Relaxed structures: Fm-3m SrF2(111) on Pmn21 Cu2ZnSiS4(010)

6 cells of SrF2(111) on 2 of Cu2ZnSiS4(010), with [1-21] along [100]; the film is strained by +3.0% and −0.4% in the plane and −1.1% along its normal. The learned potential PET-MAD placed the film on the substrate, for up to three pairs of terminations. DFT then relaxed up to 6 Å on each side of the interface, with the rest of the substrate held and the rest of the film rigid, and the same atoms of each slab alone.

The interface (24 Cu, 72 F, 48 S, 12 Si, 36 Sr and 12 Zn atoms), relaxed in r2SCAN+rVV10:
204
Lattice="0 7.283 0 -12.1971 0 0 0 0 51.2" pbc="T T F"
S -11.485 1.728 6.856
S -5.386 1.728 6.856
S -11.483 5.562 6.854
S -5.385 5.562 6.854
Cu -9.411 1.819 7.545
Cu -3.312 1.819 7.545
Cu -9.411 5.462 7.548
Cu -3.313 5.462 7.548
Si -12.122 0.003 7.939
S -8.183 0 7.874
Si -6.023 0.003 7.939
S -2.085 0 7.874
Zn -12.063 3.647 8.078
Zn -5.965 3.647 8.078
S -8.345 3.641 8.216
S -2.246 3.641 8.216
S -11.442 0.004 9.989
Zn -9.102 0.002 10.035
S -5.343 0.004 9.989
Zn -3.004 0.002 10.035
Si -9.099 3.643 10.217
Si -3.001 3.643 10.217
S -11.239 3.643 10.259
S -5.14 3.643 10.259
Cu -6.104 1.79 11.173
Cu -0.006 1.79 11.173
S -8.369 1.901 11.236
S -2.27 1.901 11.236
S -8.369 5.387 11.235
S -2.27 5.387 11.235
Cu -6.105 5.499 11.171
Cu -0.006 5.499 11.171
S -11.426 1.729 13.334
S -5.328 1.729 13.334
S -11.426 5.554 13.334
S -5.328 5.554 13.334
Cu -9.166 1.84 13.378
Cu -3.067 1.84 13.378
Cu -9.166 5.443 13.378
Cu -3.067 5.443 13.378
S -8.194 0 14.317
S -2.095 0 14.317
Si -12.152 0 14.38
Si -6.053 0 14.38
Zn -12.16 3.642 14.499
S -8.395 3.642 14.548
Zn -6.061 3.642 14.499
S -2.297 3.642 14.548
S -11.445 0 16.394
Zn -9.11 0 16.443
S -5.346 0 16.394
Zn -3.012 0 16.443
S -11.243 3.642 16.625
Si -9.103 3.642 16.562
S -5.144 3.642 16.625
Si -3.004 3.642 16.562
Cu -6.117 1.802 17.564
Cu -0.018 1.802 17.564
S -8.377 1.912 17.608
S -2.279 1.912 17.608
S -8.377 5.37 17.608
S -2.279 5.37 17.608
Cu -6.117 5.481 17.564
Cu -0.018 5.481 17.564
S -11.421 1.733 19.712
S -5.328 1.755 19.717
S -11.423 5.532 19.714
S -5.321 5.54 19.715
Cu -9.161 1.835 19.764
Cu -3.067 1.838 19.765
Cu -9.165 5.426 19.764
Cu -3.062 5.428 19.765
Si -6.048 0.002 20.733
Si -12.152 7.275 20.737
S -8.19 7.271 20.677
S -2.094 7.275 20.686
Zn -12.179 3.628 20.895
S -8.382 3.631 20.924
Zn -6.046 3.659 20.945
S -2.324 3.633 20.957
S -5.311 0.022 22.738
Zn -9.044 7.237 22.829
Zn -2.964 7.239 22.835
S -11.402 7.275 22.756
S -11.213 3.629 23.03
Si -9.047 3.619 22.957
Si -3.004 3.624 23.002
S -5.162 3.766 23.123
Cu -6.298 1.9 23.384
Cu -0.219 5.432 23.425
Cu -0.203 1.833 23.475
Cu -6.196 5.61 23.944
S -8.416 1.864 24.011
S -2.325 1.866 24.014
S -8.418 5.351 24.016
S -2.312 5.347 24.063
F -5.813 6.533 25.819
F -11.912 3.36 26.288
F -3.811 3.405 26.409
F -9.925 7.054 26.362
F -1.714 7.072 26.431
F -7.838 3.416 26.565
Sr -9.884 2.158 27.075
Sr -1.752 2.176 27.102
Sr -5.814 2.299 27.141
Sr -11.917 5.806 27.11
Sr -7.899 5.787 27.109
Sr -3.741 5.783 27.062
F -7.722 0.879 27.858
F -3.913 0.893 27.855
F -11.907 0.968 27.939
F -9.928 4.587 27.93
F -1.731 4.574 27.921
F -5.797 4.656 27.958
F -9.852 2.17 29.541
F -5.815 2.216 29.572
F -1.78 2.173 29.56
F -11.92 5.834 29.571
F -7.865 5.83 29.579
F -3.764 5.834 29.557
Sr -11.914 0.962 30.375
Sr -7.845 0.96 30.365
Sr -3.789 0.953 30.363
Sr -9.885 4.599 30.378
Sr -5.813 4.623 30.392
Sr -1.753 4.605 30.378
F -11.915 3.381 31.185
F -7.849 3.381 31.185
F -3.783 3.381 31.185
F -9.882 7.023 31.185
F -5.816 7.023 31.185
F -1.751 7.023 31.185
F -11.915 0.975 32.86
F -7.849 0.975 32.86
F -3.784 0.975 32.86
F -9.882 4.616 32.86
F -5.816 4.616 32.86
F -1.751 4.616 32.86
Sr -11.915 3.392 33.672
Sr -7.849 3.392 33.672
Sr -3.784 3.392 33.672
Sr -9.882 7.033 33.672
Sr -5.816 7.033 33.672
Sr -1.751 7.033 33.672
F -9.882 2.167 34.484
F -5.816 2.167 34.484
F -1.751 2.167 34.484
F -11.915 5.809 34.484
F -7.849 5.809 34.484
F -3.783 5.809 34.484
F -11.915 3.402 36.158
F -7.849 3.402 36.158
F -3.784 3.402 36.158
F -9.882 7.044 36.158
F -5.816 7.044 36.158
F -1.751 7.044 36.158
Sr -9.882 2.178 36.97
Sr -5.816 2.178 36.97
Sr -1.751 2.178 36.97
Sr -11.915 5.819 36.97
Sr -7.849 5.819 36.97
Sr -3.784 5.819 36.97
F -11.915 0.954 37.782
F -7.849 0.954 37.782
F -3.783 0.954 37.782
F -9.882 4.595 37.782
F -5.816 4.595 37.782
F -1.751 4.595 37.782
F -9.882 2.189 39.457
F -5.816 2.189 39.457
F -1.751 2.189 39.457
F -11.915 5.83 39.457
F -7.849 5.83 39.457
F -3.784 5.83 39.457
Sr -11.918 0.966 40.271
Sr -7.852 0.966 40.271
Sr -3.787 0.966 40.271
Sr -9.885 4.607 40.271
Sr -5.819 4.607 40.271
Sr -1.754 4.607 40.271
F -11.914 3.383 41.09
F -7.848 3.383 41.09
F -3.783 3.383 41.09
F -9.881 7.025 41.09
F -5.815 7.025 41.09
F -1.75 7.025 41.09
F -11.912 0.987 42.736
F -7.846 0.987 42.736
F -3.78 0.987 42.736
F -9.879 4.628 42.736
F -5.813 4.628 42.736
F -1.748 4.628 42.736
Sr -11.914 3.403 43.551
Sr -7.849 3.403 43.551
Sr -3.783 3.403 43.551
Sr -9.882 7.044 43.551
Sr -5.816 7.044 43.551
Sr -1.75 7.044 43.551
F -9.879 2.195 44.339
F -5.813 2.195 44.339
F -1.748 2.195 44.339
F -11.912 5.837 44.339
F -7.846 5.837 44.339
F -3.78 5.837 44.339

The strained slab of Fm-3m SrF2(111) alone (72 F and 36 Sr atoms), relaxed in r2SCAN+rVV10:
108
Lattice="0 7.283 0 -12.1971 0 0 0 0 32" pbc="T T F"
F -11.912 3.37 6.978
F -7.846 3.37 6.978
F -3.78 3.37 6.978
F -9.879 7.012 6.978
F -5.813 7.012 6.978
F -1.748 7.012 6.978
Sr -9.881 2.159 7.768
Sr -5.815 2.159 7.768
Sr -1.75 2.159 7.768
Sr -11.914 5.801 7.768
Sr -7.848 5.801 7.768
Sr -3.782 5.801 7.768
F -11.913 0.936 8.586
F -7.847 0.936 8.586
F -3.782 0.936 8.586
F -9.88 4.578 8.586
F -5.814 4.578 8.586
F -1.749 4.578 8.586
F -9.881 2.183 10.229
F -5.816 2.183 10.229
F -1.75 2.183 10.229
F -11.914 5.824 10.229
F -7.848 5.824 10.229
F -3.783 5.824 10.229
Sr -11.916 0.958 11.052
Sr -7.85 0.958 11.052
Sr -3.784 0.958 11.052
Sr -9.883 4.6 11.052
Sr -5.817 4.6 11.052
Sr -1.751 4.6 11.052
F -11.915 3.377 11.868
F -7.849 3.377 11.868
F -3.784 3.377 11.868
F -9.882 7.018 11.868
F -5.816 7.018 11.868
F -1.751 7.018 11.868
F -11.915 0.971 13.543
F -7.849 0.971 13.543
F -3.784 0.971 13.543
F -9.882 4.612 13.543
F -5.817 4.612 13.543
F -1.751 4.612 13.543
Sr -11.915 3.388 14.354
Sr -7.849 3.388 14.354
Sr -3.784 3.388 14.354
Sr -9.882 7.029 14.354
Sr -5.816 7.029 14.354
Sr -1.751 7.029 14.354
F -9.882 2.163 15.166
F -5.816 2.163 15.166
F -1.751 2.163 15.166
F -11.915 5.805 15.166
F -7.849 5.805 15.166
F -3.784 5.805 15.166
F -11.915 3.398 16.841
F -7.849 3.398 16.841
F -3.784 3.398 16.841
F -9.882 7.04 16.841
F -5.817 7.04 16.841
F -1.751 7.04 16.841
Sr -9.882 2.174 17.653
Sr -5.816 2.174 17.653
Sr -1.751 2.174 17.653
Sr -11.915 5.815 17.653
Sr -7.849 5.815 17.653
Sr -3.784 5.815 17.653
F -11.915 0.949 18.465
F -7.849 0.949 18.465
F -3.784 0.949 18.465
F -9.882 4.591 18.465
F -5.816 4.591 18.465
F -1.751 4.591 18.465
F -9.882 2.184 20.139
F -5.817 2.184 20.139
F -1.751 2.184 20.139
F -11.915 5.826 20.139
F -7.849 5.826 20.139
F -3.784 5.826 20.139
Sr -11.918 0.961 20.954
Sr -7.852 0.961 20.954
Sr -3.787 0.961 20.954
Sr -9.885 4.603 20.954
Sr -5.82 4.603 20.954
Sr -1.754 4.603 20.954
F -11.914 3.379 21.773
F -7.848 3.379 21.773
F -3.783 3.379 21.773
F -9.881 7.021 21.773
F -5.815 7.021 21.773
F -1.75 7.021 21.773
F -11.912 0.983 23.419
F -7.846 0.983 23.419
F -3.781 0.983 23.419
F -9.879 4.624 23.419
F -5.814 4.624 23.419
F -1.748 4.624 23.419
Sr -11.915 3.398 24.234
Sr -7.849 3.398 24.234
Sr -3.783 3.398 24.234
Sr -9.882 7.04 24.234
Sr -5.816 7.04 24.234
Sr -1.75 7.04 24.234
F -9.879 2.191 25.022
F -5.814 2.191 25.022
F -1.748 2.191 25.022
F -11.912 5.832 25.022
F -7.846 5.832 25.022
F -3.781 5.832 25.022
